Relaxed point defects in LaCa3H9 (Cm)

Each is one defect in a periodic cell, named by the atoms that it adds and removes. Nearby atoms may have rearranged, and its site needn't be the most stable one. Unless it was free, the lattice is the bulk crystal's, which may come from another functional.

One La vacancy (Ca18H54La5), relaxed in r2SCAN:
77
Lattice="5.2614 5.8224 6.6247 -5.2614 5.8224 -6.6247 -7.6216 -17.4671 6.6465" pbc="T T T"
H -6.493 1.984 -4.466
H -3.817 5.881 -4.416
Ca -5.858 0.044 -3.319
H -3.405 3.885 -2.821
H -5.37 1.943 -2.058
Ca -3.161 1.941 -1.632
Ca -2.968 5.884 -1.641
H -7.052 -3.879 -1.273
H -2.627 0.082 -0.468
H -8.775 -5.834 -0.422
H -2.042 3.374 -0.338
Ca -6.395 -1.905 -0.041
Ca -0.029 4.176 0.14
H -10.542 -7.671 0.389
H -4.107 -1.907 0.478
H -4.23 1.912 0.473
H -2.375 5.739 0.693
H -5.953 -3.766 1.261
H -5.869 0.008 1.261
H 0.626 5.954 1.289
La -3.501 -3.964 1.609
H 0.669 2.627 1.612
La -3.527 3.913 1.608
La -10.051 -9.735 1.676
Ca -3.495 0.021 1.661
H 0.733 9.057 1.675
H -4.915 -5.829 1.839
H -7.651 -9.691 2.115
H -7.678 -5.778 2.067
H -1.234 3.93 2.192
H -1.39 0.017 2.348
H -9.391 -7.715 2.875
H -2.979 -1.962 2.894
H -2.968 1.972 2.912
H -9.263 -11.606 3.039
H -2.904 -5.836 3.076
Ca -7.011 -11.629 3.346
Ca -6.943 -3.906 3.263
Ca -0.517 -1.847 3.311
Ca -0.526 1.896 3.338
Ca -6.97 -7.694 3.52
H -4.624 -7.81 3.692
H -4.7 -0.022 3.742
H 1.712 5.863 3.694
H -4.68 -3.8 3.754
H 1.865 2.017 3.809
H -6.358 -5.695 4.395
H -6.39 -9.763 4.506
H -0.102 0.018 4.509
H 0.007 3.937 4.559
Ca -4.171 -9.619 5.038
Ca -4.176 -5.941 5.003
Ca -4.14 -1.904 4.956
Ca 2.348 3.94 5.008
H -8.339 -7.993 5.189
H -1.827 -1.953 5.349
H -8.137 -11.551 5.388
H -1.765 -5.809 5.392
H -5.667 -7.753 6.019
H 0.776 -1.414 6.15
H -3.35 -7.852 6.242
H -6.471 -4.672 6.164
H -3.579 -3.768 6.172
H 0.754 1.341 6.197
H 3.024 2.136 6.285
Ca -7.54 -9.562 6.58
Ca -1.261 -3.901 6.624
La -1.098 -0.015 6.616
H -6.788 -15.95 6.76
H -5.106 -9.802 7.127
H -4.119 -5.776 7.204
H -0.755 -2.053 7.953
La -4.753 -7.692 8.258
Ca -4.704 -11.622 8.358
H -2.305 -7.761 8.726
H -4.027 -9.683 9.764
H -1.327 -7.86 11.279
